Relaxed structures from a DFT study of these cases:
- the Ru-Ru pair (Ru on Cu's site) in Cu (Fm-3m); 108-site supercell
- Ru on Cu's site in Cu (Fm-3m); 108-site supercell

They can include metastable forms, forms that only their symmetry keeps from distorting, and reference structures, such as a clean host or a free molecule. Many lattices were held, and may come from another functional. Learned potentials proposed many of the starting structures, and made any amorphous part.

A supercell with Ru in place of Cu and Ru in place of Cu (106 Cu and 2 Ru atoms), relaxed in r2SCAN:
108
Lattice="0 0 10.7158 10.7158 0 0 0 10.7158 0" pbc="T T T"
Cu 0.037 0.029 0
Cu 3.565 0.002 0
Cu 1.794 1.798 0
Cu 5.335 1.809 0
Cu 8.959 1.823 0
Cu 0.012 3.58 0
Cu 3.565 3.579 0
Cu 7.141 3.579 0
Cu 5.346 5.35 0
Cu 1.793 5.351 0
Cu 8.932 5.351 0
Cu 0.023 7.121 0
Cu 3.564 7.132 0
Cu 7.115 7.107 0
Cu 1.793 8.927 0
Cu 5.321 8.901 0
Ru 8.894 8.966 0
Ru 7.18 10.68 0
Cu 1.796 0.006 1.797
Cu 5.343 0.001 1.8
Cu 0.018 1.804 1.802
Cu 3.569 1.793 1.791
Cu 7.143 1.801 1.8
Cu 1.792 3.578 1.793
Cu 5.351 3.575 1.791
Cu 8.935 3.582 1.797
Cu 7.138 5.348 1.797
Cu 0.007 5.355 1.791
Cu 3.566 5.352 1.793
Cu 1.789 7.137 1.791
Cu 5.339 7.125 1.802
Cu 8.931 7.129 1.8
Cu 0.015 8.929 1.8
Cu 3.562 8.924 1.797
Cu 8.965 0.035 1.856
Cu 7.109 8.895 1.856
Cu 0.019 0.008 3.594
Cu 3.569 0.004 3.579
Cu 7.138 0.006 3.588
Cu 1.795 1.795 3.579
Cu 5.351 1.793 3.576
Cu 8.938 1.805 3.594
Cu 0.009 3.581 3.579
Cu 3.57 3.574 3.576
Cu 7.14 3.575 3.579
Cu 5.349 5.349 3.579
Cu 1.788 5.356 3.576
Cu 8.934 5.355 3.579
Cu 0.007 7.137 3.576
Cu 3.563 7.135 3.579
Cu 7.136 7.125 3.594
Cu 1.789 8.926 3.579
Cu 5.339 8.922 3.594
Cu 8.936 8.924 3.588
Cu 1.795 0.005 5.358
Cu 5.35 0.006 5.358
Cu 8.935 0.005 5.358
Cu 0.015 1.801 5.358
Cu 3.573 1.792 5.358
Cu 7.137 1.794 5.358
Cu 1.791 3.577 5.358
Cu 5.351 3.571 5.358
Cu 8.935 3.581 5.358
Cu 7.139 5.349 5.358
Cu 0.006 5.359 5.358
Cu 3.567 5.353 5.358
Cu 1.785 7.137 5.358
Cu 5.343 7.129 5.358
Cu 8.936 7.136 5.358
Cu 0.008 8.923 5.358
Cu 3.563 8.925 5.358
Cu 7.139 8.925 5.358
Cu 0.019 0.008 7.122
Cu 3.569 0.004 7.136
Cu 7.138 0.006 7.128
Cu 1.795 1.795 7.137
Cu 5.351 1.793 7.14
Cu 8.938 1.805 7.122
Cu 0.009 3.581 7.137
Cu 3.57 3.574 7.139
Cu 7.14 3.575 7.136
Cu 5.349 5.349 7.137
Cu 1.788 5.356 7.139
Cu 8.934 5.355 7.136
Cu 0.007 7.137 7.14
Cu 3.563 7.135 7.137
Cu 7.136 7.125 7.122
Cu 1.789 8.926 7.136
Cu 5.339 8.922 7.122
Cu 8.936 8.924 7.128
Cu 1.796 0.006 8.919
Cu 5.343 0.001 8.916
Cu 8.965 0.035 8.86
Cu 0.018 1.804 8.914
Cu 3.569 1.793 8.925
Cu 7.143 1.801 8.916
Cu 1.792 3.578 8.923
Cu 5.351 3.575 8.925
Cu 8.935 3.582 8.919
Cu 7.138 5.348 8.919
Cu 0.007 5.355 8.925
Cu 3.566 5.352 8.923
Cu 1.789 7.137 8.925
Cu 5.339 7.125 8.914
Cu 8.931 7.129 8.916
Cu 0.015 8.929 8.916
Cu 3.562 8.924 8.919
Cu 7.109 8.895 8.86

A supercell with Ru in place of Cu and Ru in place of Cu (106 Cu and 2 Ru atoms), relaxed in r2SCAN:
108
Lattice="0 0 10.7158 10.7158 0 0 0 10.7158 0" pbc="T T T"
Cu 0 0 0
Ru 3.538 0 0
Ru 7.178 0 0
Cu 1.754 1.816 0
Cu 5.358 1.822 0
Cu 8.962 1.816 0
Cu 0 3.595 0
Cu 3.566 3.58 0
Cu 7.15 3.58 0
Cu 1.788 5.358 0
Cu 5.358 5.358 0
Cu 8.928 5.358 0
Cu 0 7.121 0
Cu 3.566 7.136 0
Cu 7.15 7.136 0
Cu 1.754 8.899 0
Cu 5.358 8.894 0
Cu 8.962 8.899 0
Cu 1.754 0 1.816
Cu 5.358 0 1.822
Cu 8.962 0 1.816
Cu 0 1.801 1.801
Cu 3.558 1.81 1.81
Cu 7.158 1.81 1.81
Cu 1.78 3.586 1.795
Cu 5.358 3.579 1.793
Cu 8.936 3.586 1.795
Cu 0 5.358 1.798
Cu 3.572 5.358 1.792
Cu 7.143 5.358 1.792
Cu 1.78 7.13 1.795
Cu 5.358 7.137 1.793
Cu 8.936 7.13 1.795
Cu 0 8.915 1.801
Cu 3.558 8.906 1.81
Cu 7.158 8.906 1.81
Cu 0 0 3.595
Cu 3.566 0 3.58
Cu 7.15 0 3.58
Cu 1.78 1.795 3.586
Cu 5.358 1.793 3.579
Cu 8.936 1.795 3.586
Cu 0 3.58 3.58
Cu 3.571 3.58 3.58
Cu 7.144 3.58 3.58
Cu 1.786 5.358 3.58
Cu 5.358 5.358 3.578
Cu 8.929 5.358 3.58
Cu 0 7.135 3.58
Cu 3.571 7.136 3.58
Cu 7.144 7.136 3.58
Cu 1.78 8.921 3.586
Cu 5.358 8.923 3.579
Cu 8.936 8.921 3.586
Cu 1.788 0 5.358
Cu 5.358 0 5.358
Cu 8.928 0 5.358
Cu 0 1.798 5.358
Cu 3.572 1.792 5.358
Cu 7.143 1.792 5.358
Cu 1.786 3.58 5.358
Cu 5.358 3.578 5.358
Cu 8.929 3.58 5.358
Cu 0 5.358 5.358
Cu 3.573 5.358 5.358
Cu 7.143 5.358 5.358
Cu 1.786 7.136 5.358
Cu 5.358 7.138 5.358
Cu 8.929 7.136 5.358
Cu 0 8.918 5.358
Cu 3.572 8.923 5.358
Cu 7.143 8.923 5.358
Cu 0 0 7.121
Cu 3.566 0 7.136
Cu 7.15 0 7.136
Cu 1.78 1.795 7.13
Cu 5.358 1.793 7.137
Cu 8.936 1.795 7.13
Cu 0 3.58 7.135
Cu 3.571 3.58 7.136
Cu 7.144 3.58 7.136
Cu 1.786 5.358 7.136
Cu 5.358 5.358 7.138
Cu 8.929 5.358 7.136
Cu 0 7.135 7.135
Cu 3.571 7.136 7.136
Cu 7.144 7.136 7.136
Cu 1.78 8.921 7.13
Cu 5.358 8.923 7.137
Cu 8.936 8.921 7.13
Cu 1.754 0 8.899
Cu 5.358 0 8.894
Cu 8.962 0 8.899
Cu 0 1.801 8.915
Cu 3.558 1.81 8.906
Cu 7.158 1.81 8.906
Cu 1.78 3.586 8.921
Cu 5.358 3.579 8.923
Cu 8.936 3.586 8.921
Cu 0 5.358 8.918
Cu 3.572 5.358 8.923
Cu 7.143 5.358 8.923
Cu 1.78 7.13 8.921
Cu 5.358 7.137 8.923
Cu 8.936 7.13 8.921
Cu 0 8.915 8.915
Cu 3.558 8.906 8.906
Cu 7.158 8.906 8.906

A supercell with Ru in place of Cu and Ru in place of Cu (106 Cu and 2 Ru atoms), relaxed in r2SCAN:
108
Lattice="0 0 10.7158 10.7158 0 0 0 10.7158 0" pbc="T T T"
Cu 1.793 1.79 0.009
Cu 5.331 1.81 0.002
Cu 8.95 1.806 0.003
Cu 0.013 3.585 0.009
Cu 3.564 3.583 0.005
Cu 7.138 3.584 0.008
Cu 1.789 5.361 0.005
Cu 5.351 5.362 0.004
Cu 8.934 5.365 0.009
Cu 0.011 7.136 0.005
Cu 3.564 7.136 0.003
Cu 7.14 7.141 0.004
Cu 1.79 8.923 0.004
Cu 5.33 8.902 0.003
Cu 8.953 8.902 0.002
Cu 0.012 10.71 0.008
Cu 3.569 10.712 0.004
Ru 7.136 10.708 0.001
Cu 0.01 1.791 1.792
Cu 3.567 1.792 1.791
Cu 7.139 1.807 1.807
Cu 1.791 3.581 1.791
Cu 5.348 3.584 1.792
Cu 8.935 3.582 1.792
Cu 0.009 5.363 1.791
Cu 3.568 5.361 1.791
Cu 7.14 5.365 1.788
Cu 1.79 7.14 1.791
Cu 5.349 7.137 1.792
Cu 8.936 7.139 1.791
Cu 0.012 8.92 1.792
Cu 3.565 8.921 1.792
Cu 7.139 8.905 1.807
Cu 1.793 10.712 1.788
Cu 5.333 10.711 1.807
Cu 8.951 10.711 1.807
Cu 1.794 1.79 3.568
Cu 5.344 1.792 3.574
Cu 8.936 1.792 3.576
Cu 0.01 3.582 3.567
Cu 3.569 3.58 3.572
Cu 7.138 3.586 3.57
Cu 1.79 5.362 3.571
Cu 5.35 5.361 3.572
Cu 8.934 5.366 3.568
Cu 0.008 7.141 3.572
Cu 3.568 7.14 3.572
Cu 7.14 7.136 3.576
Cu 1.789 8.922 3.572
Cu 5.348 8.92 3.577
Cu 8.936 8.916 3.574
Cu 0.014 10.71 3.57
Cu 3.564 10.711 3.576
Cu 7.138 10.71 3.568
Cu 0.025 1.791 5.337
Cu 7.122 1.791 5.337
Cu 8.934 3.597 5.337
Cu 8.934 10.694 5.337
Cu 3.565 1.79 5.356
Cu 1.793 3.581 5.352
Cu 5.346 3.582 5.352
Cu 0.009 5.365 5.352
Cu 3.568 5.362 5.353
Cu 7.138 5.363 5.353
Cu 1.79 7.14 5.353
Cu 5.349 7.139 5.353
Cu 8.934 7.137 5.356
Cu 0.01 8.918 5.352
Cu 3.567 8.921 5.353
Cu 7.138 8.92 5.352
Cu 1.791 10.71 5.353
Cu 5.348 10.71 5.352
Cu 1.789 1.79 7.14
Cu 5.346 1.792 7.136
Ru 8.938 1.794 7.142
Cu 0.028 3.6 7.141
Cu 3.568 3.579 7.14
Cu 7.12 3.599 7.141
Cu 1.794 5.366 7.141
Cu 5.347 5.366 7.139
Cu 8.934 5.361 7.14
Cu 0.007 7.14 7.14
Cu 3.569 7.141 7.139
Cu 7.14 7.137 7.135
Cu 1.794 8.918 7.139
Cu 5.345 8.917 7.135
Cu 8.935 8.918 7.136
Cu 0.027 10.692 7.141
Cu 3.565 10.712 7.135
Cu 7.124 10.696 7.141
Cu 0.03 1.794 8.947
Cu 3.563 1.793 8.927
Cu 7.121 1.809 8.93
Cu 1.795 3.583 8.932
Cu 5.34 3.59 8.93
Cu 8.937 3.602 8.947
Cu 0.012 5.367 8.932
Cu 3.566 5.364 8.93
Cu 7.137 5.367 8.932
Cu 1.792 7.138 8.93
Cu 5.346 7.135 8.927
Cu 8.936 7.135 8.927
Cu 0.018 8.912 8.93
Cu 3.563 8.918 8.927
Cu 7.136 8.899 8.913
Cu 1.795 10.709 8.932
Cu 5.327 10.708 8.913
Cu 8.953 10.693 8.93
